Relaxed structures: I-42m Cu2CdSnS4(001) on P21/c La2Si2O7(001)

3 cells of Cu2CdSnS4(001) on 2 of La2Si2O7(001), with [010] along [100]; the film is strained by +4.9% and −2.4% in the plane and −1.7% along its normal. The learned potential PET-MAD placed the film on the substrate, for up to three pairs of terminations. DFT then relaxed up to 6 Å on each side of the interface, with the rest of the substrate held and the rest of the film rigid, and the same atoms of each slab alone.

The interface (15 Cd, 30 Cu, 24 La, 84 O, 60 S, 24 Si and 15 Sn atoms), relaxed in r2SCAN+rVV10:
252
Lattice="5.4243 0 0 0 17.4915 0 0 0 60.48" pbc="T T F"
O 3.498 3.251 7.167
O 3.498 11.997 7.167
La 1.684 2.153 7.705
La 1.684 10.898 7.705
O 0.544 3.92 7.791
O 0.544 12.666 7.791
Si 4.408 4.219 8.11
O 4.05 5.777 8.145
Si 4.408 12.964 8.11
O 4.05 14.523 8.145
O 1.246 6.981 9.316
O 1.246 15.727 9.316
O 0.098 1.232 9.379
La 4.316 7.543 9.402
O 0.098 9.978 9.379
La 4.316 16.289 9.402
O 2.94 1.236 9.613
O 2.94 9.982 9.613
O 4.152 3.617 9.654
O 4.152 12.363 9.654
Si 4.285 2.062 10.079
Si 4.285 10.808 10.079
Si 1.471 6.635 10.858
Si 1.471 15.381 10.858
O 1.414 5.079 11.329
O 1.414 13.825 11.329
O 2.853 7.35 11.362
O 2.853 16.096 11.362
La 1.464 0.928 11.627
O 0.222 7.448 11.584
La 1.464 9.674 11.627
O 0.222 16.194 11.584
O 4.529 1.913 11.665
O 4.529 10.659 11.665
O 1.965 2.873 12.756
Si 1.575 4.435 12.82
O 1.965 11.619 12.756
Si 1.575 13.181 12.82
La 4.201 7.076 13.507
La 4.201 15.822 13.507
O 2.808 5.109 13.634
O 2.808 13.854 13.634
O 0.219 4.668 13.701
O 0.219 13.414 13.701
O 2.728 0.295 13.797
O 2.728 9.041 13.797
O 0.138 0.736 13.864
O 0.138 9.482 13.864
La 4.169 2.703 13.991
La 4.169 11.449 13.991
Si 1.371 0.062 14.678
O 0.981 7.246 14.742
Si 1.371 8.808 14.678
O 0.981 15.992 14.742
O 3.78 6.428 15.806
O 3.78 15.173 15.806
La 1.494 5.317 15.862
La 1.494 14.063 15.862
O 2.77 3.097 15.997
O 2.77 11.843 15.997
O 1.542 0.685 16.171
O 1.542 9.431 16.171
O 0.181 3.019 16.253
O 0.181 11.764 16.253
Si 1.545 2.225 16.677
Si 1.545 10.971 16.677
Si 4.066 6.52 17.389
Si 4.066 15.266 17.389
O 0.006 5.727 17.813
O 0.006 14.473 17.813
O 4.07 8.061 17.895
O 4.07 16.806 17.895
O 2.841 5.648 18.069
O 2.841 14.394 18.069
La 4.117 3.428 18.205
La 4.117 12.174 18.205
O 1.832 2.318 18.26
O 1.832 11.064 18.26
O 4.63 1.5 19.325
O 4.63 10.246 19.325
Si 4.24 8.684 19.389
Si 4.24 17.43 19.389
La 1.442 6.043 20.076
La 1.442 14.788 20.076
O 0.049 8.01 20.203
O 0.049 16.756 20.203
O 2.884 8.451 20.269
O 2.884 17.197 20.269
O 2.803 3.637 20.432
O 5.393 4.078 20.366
O 2.803 12.383 20.432
O 5.393 12.824 20.366
La 1.41 1.67 20.559
La 1.41 10.415 20.559
Si 4.037 4.305 21.252
O 3.652 5.869 21.302
Si 4.043 13.01 21.286
O 3.71 14.583 21.407
O 1.246 15.815 22.331
O 1.011 6.644 22.404
La 4.159 7.784 22.432
La 4.129 16.601 22.411
O 5.386 1.343 22.501
O 5.386 9.987 22.517
O 2.759 1.431 22.75
O 2.728 10.077 22.698
O 4.186 3.707 22.765
O 4.18 12.325 22.765
Si 4.147 2.153 23.238
Si 4.112 10.77 23.241
Si 1.389 15.548 23.91
Si 1.307 6.534 23.983
O 1.29 13.959 24.187
O 2.645 7.396 24.397
O 1.468 4.988 24.489
O 2.719 16.292 24.517
O 0.143 16.403 24.586
La 1.286 1.197 24.678
O 0.089 7.389 24.694
La 1.284 9.819 24.686
O 4.396 1.839 24.786
O 4.275 10.324 24.771
O 1.379 11.743 25.683
Si 1.68 13.31 25.66
O 3.237 13.627 25.93
Si 1.073 4.505 26.033
O 1.442 2.93 26.203
O 4.93 4.774 26.232
La 3.908 6.653 26.38
La 4.259 15.432 26.39
O 0.771 14.227 26.689
O 1.948 5.539 26.97
Cu 1.216 1.958 27.957
Cu 1.475 6.868 28.393
Cu 1.18 13.421 28.518
S 5.41 0.286 28.682
S 2.696 8.64 28.79
S 2.881 3.116 28.926
S 5.226 11.771 28.877
S 5.107 5.867 29.147
S 2.837 14.743 29.093
Sn 4.059 1.605 30.337
Cd 1.352 10.351 30.262
Cd 1.235 16.266 30.381
Cd 1.405 4.433 30.476
Sn 3.982 7.447 30.537
Sn 4.11 13.203 30.472
S 2.756 0.194 31.861
S 5.365 2.942 31.923
S 5.375 8.886 31.891
S 2.7 11.818 31.893
S 5.389 14.674 31.937
S 2.675 6.039 32.009
Cu 1.363 1.558 33.105
Cu 4.055 4.49 33.051
Cu 1.273 7.48 33.139
Cu 4.034 10.35 33.066
Cu 1.345 13.241 33.105
Cu 4.036 16.175 33.054
S 0.017 0.08 34.255
S 2.645 3.105 34.255
S 0.017 5.91 34.255
S 2.645 8.935 34.255
S 0.017 11.741 34.255
S 2.645 14.766 34.255
Cd 4.043 1.591 35.754
Sn 1.33 4.505 35.755
Cd 4.043 7.421 35.754
Sn 1.33 10.336 35.755
Cd 4.043 13.252 35.754
Sn 1.33 16.166 35.755
S 2.642 0.081 37.253
S 0.015 3.104 37.253
S 2.642 5.911 37.253
S 0.015 8.935 37.253
S 2.642 11.742 37.253
S 0.015 14.765 37.253
Cu 1.33 1.594 38.412
Cu 4.041 4.51 38.438
Cu 1.33 7.425 38.412
Cu 4.041 10.34 38.438
Cu 1.33 13.255 38.412
Cu 4.041 16.171 38.438
S 5.357 0.19 39.592
S 2.729 2.995 39.592
S 5.357 6.02 39.592
S 2.729 8.825 39.592
S 5.357 11.851 39.592
S 2.729 14.656 39.592
Sn 4.043 1.59 41.093
Cd 1.331 4.506 41.091
Sn 4.043 7.421 41.093
Cd 1.331 10.337 41.091
Sn 4.043 13.251 41.093
Cd 1.331 16.167 41.091
S 2.727 0.189 42.591
S 5.354 2.996 42.59
S 2.727 6.019 42.591
S 5.354 8.826 42.59
S 2.727 11.85 42.591
S 5.354 14.657 42.59
Cu 4.042 4.51 43.749
Cu 4.042 10.34 43.749
Cu 4.042 16.171 43.749
Cu 1.329 1.594 43.775
Cu 1.329 7.425 43.775
Cu 1.329 13.255 43.775
S 0.017 0.08 44.929
S 2.645 3.105 44.929
S 0.017 5.91 44.929
S 2.645 8.935 44.929
S 0.017 11.741 44.929
S 2.645 14.766 44.929
Cd 4.043 1.591 46.428
Sn 1.33 4.505 46.43
Cd 4.043 7.421 46.428
Sn 1.33 10.336 46.43
Cd 4.043 13.252 46.428
Sn 1.33 16.166 46.43
S 2.642 0.081 47.927
S 0.015 3.104 47.928
S 2.642 5.911 47.927
S 0.015 8.935 47.928
S 2.642 11.742 47.927
S 0.015 14.765 47.928
Cu 1.33 1.593 49.078
Cu 4.041 4.508 49.124
Cu 1.33 7.424 49.078
Cu 4.041 10.338 49.124
Cu 1.33 13.254 49.078
Cu 4.041 16.169 49.124
S 5.358 0.193 50.247
S 2.724 2.994 50.249
S 5.358 6.023 50.247
S 2.724 8.824 50.249
S 5.358 11.854 50.247
S 2.724 14.655 50.249
Sn 4.043 1.594 51.759
Cd 1.331 4.51 51.787
Sn 4.043 7.425 51.759
Cd 1.331 10.34 51.787
Sn 4.043 13.255 51.759
Cd 1.331 16.171 51.787
S 2.846 0.113 53.276
S 5.24 3.077 53.272
S 2.846 5.943 53.276
S 5.24 8.908 53.272
S 2.846 11.774 53.276
S 5.24 14.738 53.272
Cu 1.327 1.593 53.366
Cu 1.327 7.423 53.366
Cu 1.327 13.254 53.366

The strained slab of I-42m Cu2CdSnS4(001) alone (15 Cd, 30 Cu, 60 S and 15 Sn atoms), relaxed in r2SCAN+rVV10:
120
Lattice="5.4243 0 0 0 17.4915 0 0 0 38.4" pbc="T T F"
Cu 1.324 1.598 6.896
Cu 1.325 7.429 6.895
Cu 1.325 13.259 6.896
S 5.233 0.114 7.003
S 2.841 3.08 7.003
S 5.234 5.945 7.002
S 2.842 8.911 7.003
S 5.233 11.775 7.002
S 2.841 14.741 7.003
Sn 4.037 1.597 8.531
Cd 1.324 4.512 8.508
Sn 4.037 7.427 8.531
Cd 1.325 10.342 8.508
Sn 4.037 13.257 8.531
Cd 1.325 16.173 8.508
S 2.721 0.194 10.033
S 5.354 2.998 10.033
S 2.721 6.025 10.033
S 5.354 8.828 10.033
S 2.721 11.855 10.033
S 5.354 14.659 10.033
Cu 1.326 1.596 11.219
Cu 4.039 4.511 11.173
Cu 1.326 7.426 11.219
Cu 4.039 10.342 11.173
Cu 1.326 13.257 11.219
Cu 4.039 16.172 11.173
S 0.011 0.085 12.367
S 2.639 3.11 12.367
S 0.011 5.915 12.367
S 2.639 8.94 12.367
S 0.011 11.746 12.367
S 2.639 14.771 12.367
Cd 4.037 1.596 13.866
Sn 1.324 4.511 13.867
Cd 4.037 7.426 13.866
Sn 1.324 10.341 13.867
Cd 4.037 13.257 13.866
Sn 1.324 16.172 13.867
S 2.636 0.086 15.364
S 0.009 3.109 15.365
S 2.636 5.916 15.364
S 0.009 8.94 15.365
S 2.636 11.747 15.364
S 0.009 14.77 15.365
Cu 1.324 1.599 16.524
Cu 4.035 4.515 16.549
Cu 1.324 7.43 16.524
Cu 4.035 10.345 16.549
Cu 1.324 13.26 16.524
Cu 4.035 16.176 16.549
S 5.351 0.195 17.704
S 2.723 3 17.704
S 5.351 6.025 17.704
S 2.723 8.83 17.704
S 5.351 11.856 17.704
S 2.723 14.661 17.704
Sn 4.036 1.595 19.204
Cd 1.324 4.511 19.203
Sn 4.036 7.426 19.204
Cd 1.324 10.342 19.203
Sn 4.036 13.256 19.204
Cd 1.324 16.172 19.203
S 2.721 0.194 20.702
S 5.348 3.001 20.702
S 2.721 6.024 20.702
S 5.348 8.832 20.702
S 2.721 11.855 20.702
S 5.348 14.662 20.702
Cu 1.323 1.599 21.886
Cu 4.036 4.515 21.861
Cu 1.323 7.43 21.886
Cu 4.036 10.345 21.861
Cu 1.323 13.26 21.886
Cu 4.036 16.176 21.861
S 0.011 0.085 23.041
S 2.639 3.11 23.041
S 0.011 5.915 23.041
S 2.639 8.94 23.041
S 0.011 11.746 23.041
S 2.639 14.771 23.041
Cd 4.037 1.596 24.54
Sn 1.324 4.511 24.541
Cd 4.037 7.426 24.54
Sn 1.324 10.341 24.541
Cd 4.037 13.257 24.54
Sn 1.324 16.172 24.541
S 2.636 0.086 26.039
S 0.009 3.109 26.039
S 2.636 5.916 26.039
S 0.009 8.94 26.039
S 2.636 11.747 26.039
S 0.009 14.77 26.039
Cu 1.324 1.598 27.19
Cu 4.035 4.513 27.236
Cu 1.324 7.429 27.19
Cu 4.035 10.344 27.236
Cu 1.324 13.259 27.19
Cu 4.035 16.174 27.236
S 5.352 0.198 28.359
S 2.718 2.999 28.361
S 5.352 6.028 28.359
S 2.718 8.829 28.361
S 5.352 11.859 28.359
S 2.718 14.66 28.361
Sn 4.036 1.599 29.871
Cd 1.325 4.515 29.899
Sn 4.036 7.43 29.871
Cd 1.325 10.345 29.899
Sn 4.036 13.26 29.871
Cd 1.325 16.176 29.899
S 2.839 0.118 31.387
S 5.234 3.082 31.383
S 2.839 5.948 31.387
S 5.234 8.913 31.383
S 2.839 11.779 31.387
S 5.234 14.744 31.383
Cu 1.321 1.598 31.477
Cu 1.321 7.428 31.477
Cu 1.321 13.259 31.477

The interface (15 Cd, 30 Cu, 24 La, 84 O, 60 S, 24 Si and 15 Sn atoms), relaxed in r2SCAN+rVV10:
252
Lattice="5.4243 0 0 0 17.4915 0 0 0 60.48" pbc="T T F"
O 5.419 4.089 6.778
O 5.419 12.835 6.778
O 2.74 3.845 6.947
O 2.74 12.591 6.947
La 1.495 5.597 7.028
La 1.495 14.343 7.028
Si 4.106 4.247 7.676
Si 4.106 12.992 7.676
O 3.914 5.895 7.913
O 3.914 14.64 7.913
O 4.29 3.49 9.11
O 1.218 6.728 9.075
O 4.29 12.236 9.11
O 1.218 15.474 9.075
La 4.183 7.782 9.311
La 4.183 16.528 9.311
O 0.071 1.001 9.364
O 0.071 9.747 9.364
O 3.008 1.152 9.698
O 3.008 9.898 9.698
Si 4.346 2.062 9.882
Si 4.346 10.808 9.882
Si 1.401 6.577 10.681
Si 1.401 15.323 10.681
O 1.389 5.036 11.154
O 2.753 7.328 11.172
O 1.389 13.782 11.154
O 2.753 16.073 11.172
O 0.139 7.409 11.317
O 0.139 16.154 11.317
La 1.412 0.993 11.425
La 1.412 9.739 11.425
O 4.686 2.287 11.458
O 4.686 11.032 11.458
O 1.965 2.873 12.595
O 1.965 11.619 12.595
Si 1.575 4.435 12.659
Si 1.575 13.181 12.659
La 4.201 7.076 13.346
La 4.201 15.822 13.346
O 0.219 4.668 13.539
O 2.808 5.109 13.473
O 0.219 13.414 13.539
O 2.808 13.854 13.473
O 2.728 0.295 13.636
O 2.728 9.041 13.636
O 0.138 0.736 13.702
O 0.138 9.482 13.702
La 4.169 2.703 13.83
La 4.169 11.449 13.83
Si 1.371 0.062 14.517
Si 1.371 8.808 14.517
O 0.981 7.246 14.58
O 0.981 15.992 14.58
O 3.78 6.428 15.645
O 3.78 15.173 15.645
La 1.494 5.317 15.701
La 1.494 14.063 15.701
O 2.77 3.097 15.836
O 2.77 11.843 15.836
O 1.542 0.685 16.01
O 1.542 9.431 16.01
O 0.181 3.019 16.092
O 0.181 11.764 16.092
Si 1.545 2.225 16.516
Si 1.545 10.971 16.516
Si 4.066 6.52 17.228
Si 4.066 15.266 17.228
O 0.006 5.727 17.652
O 4.07 8.061 17.734
O 0.006 14.473 17.652
O 4.07 16.806 17.734
O 2.841 5.648 17.908
O 2.841 14.394 17.908
La 4.117 3.428 18.044
La 4.117 12.174 18.044
O 1.832 2.318 18.099
O 1.832 11.064 18.099
O 4.63 1.5 19.164
Si 4.24 8.684 19.227
O 4.63 10.246 19.164
Si 4.24 17.43 19.227
La 1.442 6.043 19.915
La 1.442 14.788 19.915
O 0.049 8.01 20.042
O 0.049 16.756 20.042
O 2.884 8.451 20.108
O 2.884 17.197 20.108
O 5.393 4.078 20.205
O 5.393 12.824 20.205
O 2.803 3.637 20.271
O 2.803 12.383 20.271
La 1.41 1.67 20.398
La 1.41 10.415 20.398
Si 4.037 4.32 21.082
O 3.65 5.877 21.126
Si 4.037 13.069 21.08
O 3.606 14.617 21.122
O 0.986 6.522 22.224
La 4.256 7.772 22.283
O 0.845 15.185 22.273
La 4.138 16.514 22.295
O 5.419 1.346 22.481
O 0.069 10.095 22.459
O 2.799 1.412 22.577
O 4.192 3.716 22.601
O 2.869 10.179 22.583
O 4.225 12.474 22.599
Si 4.142 2.178 23.092
Si 4.223 10.929 23.074
Si 1.371 6.707 23.787
Si 1.166 15.427 23.841
O 2.676 7.656 24.007
O 2.526 16.296 24.042
La 1.373 0.942 24.442
O 1.617 5.24 24.449
O 0.202 7.69 24.377
O 0.039 16.507 24.354
La 1.475 9.702 24.452
O 4.23 2.018 24.712
O 4.384 10.759 24.687
O 1.089 14.018 24.664
O 1.542 2.915 25.809
O 1.646 11.672 25.85
Si 1.275 4.551 25.874
Si 1.714 13.328 25.991
O 3.226 13.77 26.239
O 5.193 4.88 26.27
La 3.888 3.245 26.724
La 4.443 12.034 26.655
O 2.377 4.977 26.999
O 0.696 13.552 27.26
Cu 1.785 5.837 28.661
Cu 1.358 12.399 28.752
Cu 1.55 0.213 29.107
S 3.05 7.528 29.237
S 0.03 16.235 29.168
S 0.198 10.594 29.291
S 3.036 1.707 29.361
S 0.091 4.596 29.364
S 3.218 13.372 29.372
Cd 1.599 8.945 30.721
Cd 1.538 14.786 30.689
Sn 4.346 0.178 30.808
Sn 4.242 6.095 30.773
Cd 1.534 3.231 30.901
Sn 4.32 11.889 30.902
S 0.189 1.595 32.329
S 2.995 4.685 32.349
S 0.193 7.466 32.265
S 2.97 10.458 32.309
S 0.244 13.312 32.34
S 2.963 16.289 32.26
Cu 4.316 8.961 33.442
Cu 4.295 14.811 33.444
Cu 1.621 0.205 33.503
Cu 4.314 3.143 33.452
Cu 1.567 6.088 33.496
Cu 1.611 11.872 33.513
S 2.909 1.739 34.644
S 0.281 4.545 34.644
S 2.909 7.57 34.644
S 0.281 10.375 34.644
S 2.909 13.4 34.644
S 0.281 16.206 34.644
Cd 4.307 0.225 36.143
Sn 1.595 3.14 36.145
Cd 4.307 6.056 36.143
Sn 1.595 8.97 36.145
Cd 4.307 11.886 36.143
Sn 1.595 14.801 36.145
S 0.279 1.739 37.642
S 2.907 4.546 37.642
S 0.279 7.569 37.642
S 2.907 10.376 37.642
S 0.279 13.4 37.642
S 2.907 16.207 37.642
Cu 1.595 0.229 38.801
Cu 4.305 3.144 38.827
Cu 1.595 6.059 38.801
Cu 4.305 8.974 38.827
Cu 1.595 11.89 38.801
Cu 4.305 14.805 38.827
S 2.994 1.629 39.981
S 0.197 4.655 39.981
S 2.994 7.46 39.981
S 0.197 10.485 39.981
S 2.994 13.29 39.981
S 0.197 16.316 39.981
Sn 4.307 0.225 41.482
Cd 1.595 3.14 41.48
Sn 4.307 6.055 41.482
Cd 1.595 8.971 41.48
Sn 4.307 11.886 41.482
Cd 1.595 14.801 41.48
S 0.194 1.631 42.979
S 2.991 4.654 42.98
S 0.194 7.461 42.979
S 2.991 10.484 42.98
S 0.194 13.291 42.979
S 2.991 16.315 42.98
Cu 4.307 3.144 44.138
Cu 4.307 8.974 44.138
Cu 4.307 14.805 44.138
Cu 1.593 0.229 44.164
Cu 1.593 6.059 44.164
Cu 1.593 11.89 44.164
S 2.909 1.739 45.319
S 0.281 4.545 45.318
S 2.909 7.57 45.319
S 0.281 10.375 45.318
S 2.909 13.4 45.319
S 0.281 16.206 45.318
Cd 4.307 0.225 46.818
Sn 1.595 3.14 46.819
Cd 4.307 6.056 46.818
Sn 1.595 8.97 46.819
Cd 4.307 11.886 46.818
Sn 1.595 14.801 46.819
S 0.279 1.739 48.317
S 2.907 4.546 48.316
S 0.279 7.569 48.317
S 2.907 10.376 48.316
S 0.279 13.4 48.317
S 2.907 16.207 48.316
Cu 1.595 0.228 49.468
Cu 4.305 3.142 49.513
Cu 1.595 6.058 49.468
Cu 4.305 8.973 49.513
Cu 1.595 11.889 49.468
Cu 4.305 14.803 49.513
S 2.989 1.628 50.638
S 0.198 4.658 50.636
S 2.989 7.459 50.638
S 0.198 10.488 50.636
S 2.989 13.289 50.638
S 0.198 16.319 50.636
Sn 4.307 0.229 52.148
Sn 4.307 6.059 52.148
Sn 4.307 11.89 52.148
Cd 1.595 3.144 52.176
Cd 1.595 8.975 52.176
Cd 1.595 14.805 52.176
S 0.08 1.712 53.661
S 3.11 4.577 53.665
S 0.08 7.542 53.661
S 3.11 10.408 53.665
S 0.08 13.373 53.661
S 3.11 16.238 53.665
Cu 1.591 0.227 53.755
Cu 1.591 6.058 53.755
Cu 1.591 11.888 53.755
